Relaxed structures: P63/mcm Ta5N6(0001) on Im-3m W(110)

3 cells of Ta5N6(0001) on 10 of W(110), with [11-20] along [1-13]; the film is strained by +1.7% and −0.3% in the plane and −0.5% along its normal. The learned potential PET-MAD placed the film on the substrate, for up to three pairs of terminations. DFT then relaxed up to 6 Å on each side of the interface, with the rest of the substrate held and the rest of the film rigid, and the same atoms of each slab alone.

The interface (54 N, 45 Ta and 60 W atoms), relaxed in r2SCAN+rVV10:
159
Lattice="0.9119 5.1584 0 -13.6782 0 0 0 0 43.2" pbc="T T F"
W -12.765 1.292 7.388
W -10.03 1.292 7.388
W -7.294 1.292 7.388
W -4.559 1.292 7.388
W -1.823 1.292 7.388
W -10.942 3.872 7.388
W -8.206 3.872 7.388
W -5.47 3.872 7.388
W -2.735 3.872 7.388
W 0.001 3.872 7.388
W -10.941 0.001 9.539
W -8.206 0.001 9.539
W -5.47 0.001 9.539
W -2.734 0.001 9.539
W 0.001 0.001 9.539
W -11.853 2.58 9.539
W -9.118 2.58 9.539
W -6.382 2.58 9.539
W -3.646 2.58 9.539
W -0.911 2.58 9.539
W -12.766 1.29 11.767
W -10.031 1.29 11.767
W -7.295 1.29 11.767
W -4.559 1.29 11.767
W -1.824 1.29 11.767
W -10.943 3.869 11.767
W -8.207 3.869 11.767
W -5.471 3.869 11.767
W -2.736 3.869 11.767
W 0 3.869 11.767
W -11.856 2.578 14.002
W -9.125 2.575 14.005
W -6.393 2.573 13.999
W -3.655 2.576 13.998
W -0.909 2.578 13.998
W -10.032 5.154 14.006
W -7.301 5.153 14.008
W -4.565 5.155 13.997
W -1.827 5.157 13.992
W 0.912 5.155 14.002
W -12.769 1.284 16.249
W -7.313 1.26 16.239
W -4.564 1.286 16.231
W -1.822 1.305 16.221
W -10.942 3.869 16.249
W -5.475 3.858 16.238
W -2.755 3.851 16.22
W -0.001 3.877 16.235
W -10.033 1.282 16.258
W -8.21 3.856 16.262
W -2.731 0.021 18.332
W -9.149 2.525 18.438
W -6.38 2.546 18.394
W -11.853 2.626 18.408
W -0.903 2.599 18.447
W -4.573 5.108 18.417
W 0.89 5.154 18.444
W -3.656 2.543 18.456
W -10.054 5.138 18.483
W -7.301 5.13 18.463
Ta -12.517 1.356 20.833
Ta -7.641 3.112 20.866
Ta -2.74 4.805 20.858
N -11.253 0.249 21.896
N -0.406 0.82 21.918
N -3.375 1.291 21.924
N -6.385 1.99 21.912
N -9.224 2.552 21.91
N -12.197 2.999 21.923
N -1.522 3.684 21.931
N -4.342 4.279 21.912
N -7.33 4.768 21.893
Ta -2.004 0.216 23.203
Ta -5.051 0.859 23.183
Ta -7.987 1.311 23.181
Ta -10.823 1.937 23.183
Ta -0.183 2.565 23.185
Ta -3.123 3.023 23.192
Ta -5.954 3.67 23.186
Ta -9.004 4.298 23.178
Ta -11.935 4.736 23.181
N -11.21 0.216 24.534
N -0.445 0.814 24.542
N -3.381 1.347 24.542
N -6.352 1.942 24.536
N -9.261 2.542 24.534
N -12.191 3.063 24.538
N -1.484 3.652 24.546
N -4.4 4.261 24.538
N -7.33 4.79 24.53
Ta -12.499 1.361 25.672
Ta -7.637 3.09 25.673
Ta -2.776 4.806 25.677
Ta -6.631 0.235 25.76
Ta -1.765 1.952 25.764
Ta -10.582 3.668 25.76
N -2.095 0.255 27.001
N -5.008 0.757 27.003
N -7.902 1.388 26.999
N -10.909 1.974 27.001
N -0.145 2.476 27.003
N -3.039 3.107 26.999
N -6.046 3.694 27.001
N -8.96 4.196 27.003
N -11.854 4.827 26.999
Ta -11.136 0.246 28.335
Ta -0.454 0.752 28.336
Ta -3.417 1.403 28.334
Ta -6.273 1.966 28.335
Ta -9.269 2.472 28.336
Ta -12.232 3.123 28.334
Ta -1.41 3.685 28.335
Ta -4.406 4.191 28.336
Ta -7.369 4.842 28.334
N -2.095 0.26 29.669
N -5.007 0.764 29.667
N -7.903 1.386 29.669
N -10.91 1.979 29.669
N -0.144 2.483 29.667
N -3.039 3.106 29.669
N -6.047 3.699 29.669
N -8.959 4.203 29.667
N -11.854 4.825 29.669
Ta -12.506 1.368 30.935
Ta -7.643 3.088 30.935
Ta -2.779 4.807 30.935
Ta -6.629 0.233 30.955
Ta -1.765 1.952 30.955
Ta -10.58 3.672 30.955
N -11.22 0.233 32.19
N -0.428 0.822 32.197
N -3.384 1.339 32.195
N -6.357 1.953 32.19
N -9.243 2.542 32.197
N -12.199 3.058 32.195
N -1.493 3.672 32.19
N -4.38 4.261 32.197
N -7.336 4.777 32.195
Ta -2.01 0.228 33.506
Ta -5.047 0.852 33.511
Ta -7.974 1.308 33.512
Ta -10.824 1.947 33.506
Ta -0.184 2.572 33.511
Ta -3.11 3.028 33.512
Ta -5.961 3.667 33.506
Ta -8.999 4.291 33.511
Ta -11.925 4.747 33.512
N -11.242 0.257 34.852
N -0.403 0.823 34.852
N -3.383 1.303 34.86
N -6.379 1.976 34.852
N -9.218 2.542 34.852
N -12.198 3.023 34.86
N -1.516 3.696 34.852
N -4.355 4.262 34.852
N -7.335 4.742 34.86
Ta -12.503 1.37 35.754
Ta -7.64 3.089 35.754
Ta -2.776 4.809 35.754

The strained slab of P63/mcm Ta5N6(0001) alone (54 N and 45 Ta atoms), relaxed in r2SCAN+rVV10:
99
Lattice="0.9119 5.1584 0 -13.6782 0 0 0 0 28" pbc="T T F"
Ta -12.552 1.347 6.607
Ta -7.688 3.066 6.607
Ta -2.825 4.786 6.607
N -11.285 0.222 7.51
N -0.467 0.802 7.513
N -3.426 1.292 7.511
N -6.422 1.941 7.51
N -9.282 2.522 7.513
N -12.241 3.012 7.511
N -1.558 3.66 7.51
N -4.419 4.241 7.513
N -7.378 4.731 7.511
Ta -2.051 0.201 8.847
Ta -5.102 0.837 8.841
Ta -8.032 1.278 8.842
Ta -10.866 1.92 8.847
Ta -0.239 2.556 8.841
Ta -3.169 2.998 8.842
Ta -6.003 3.64 8.847
Ta -9.054 4.275 8.841
Ta -11.984 4.717 8.842
N -11.275 0.204 10.173
N -0.476 0.809 10.173
N -3.423 1.306 10.171
N -6.411 1.924 10.173
N -9.291 2.529 10.173
N -12.238 3.025 10.171
N -1.548 3.643 10.173
N -4.427 4.248 10.174
N -7.374 4.745 10.171
Ta -6.679 0.209 11.433
Ta -12.543 1.337 11.382
Ta -1.816 1.929 11.433
Ta -7.679 3.057 11.382
Ta -10.631 3.648 11.433
Ta -2.816 4.776 11.382
N -2.144 0.231 12.667
N -5.058 0.733 12.668
N -7.952 1.364 12.665
N -10.959 1.95 12.667
N -0.195 2.452 12.668
N -3.089 3.084 12.665
N -6.096 3.67 12.667
N -9.009 4.172 12.668
N -11.904 4.803 12.665
Ta -11.186 0.223 14.001
Ta -0.504 0.728 14.002
Ta -3.467 1.38 13.999
Ta -6.323 1.942 14.001
Ta -9.319 2.448 14.002
Ta -12.282 3.099 13.999
Ta -1.459 3.662 14.001
Ta -4.456 4.167 14.002
Ta -7.418 4.819 13.999
N -2.145 0.236 15.335
N -5.057 0.74 15.332
N -7.952 1.363 15.334
N -10.96 1.955 15.335
N -0.194 2.46 15.332
N -3.089 3.082 15.334
N -6.096 3.675 15.335
N -9.008 4.179 15.332
N -11.904 4.801 15.334
Ta -6.678 0.209 16.621
Ta -12.556 1.344 16.6
Ta -1.815 1.928 16.621
Ta -7.692 3.064 16.6
Ta -10.63 3.648 16.621
Ta -2.829 4.783 16.6
N -11.27 0.209 17.856
N -0.478 0.798 17.863
N -3.434 1.315 17.861
N -6.406 1.929 17.856
N -9.293 2.518 17.863
N -12.249 3.034 17.861
N -1.543 3.648 17.856
N -4.43 4.237 17.863
N -7.386 4.754 17.861
Ta -2.059 0.204 19.172
Ta -5.097 0.828 19.177
Ta -8.023 1.285 19.177
Ta -10.874 1.924 19.172
Ta -0.234 2.548 19.177
Ta -3.16 3.004 19.177
Ta -6.011 3.643 19.172
Ta -9.049 4.267 19.177
Ta -11.975 4.723 19.177
N -11.292 0.233 20.518
N -0.453 0.799 20.518
N -3.433 1.28 20.526
N -6.429 1.952 20.518
N -9.268 2.518 20.518
N -12.248 2.999 20.526
N -1.565 3.672 20.518
N -4.404 4.238 20.518
N -7.384 4.718 20.526
Ta -12.553 1.346 21.419
Ta -7.689 3.065 21.419
Ta -2.826 4.785 21.419
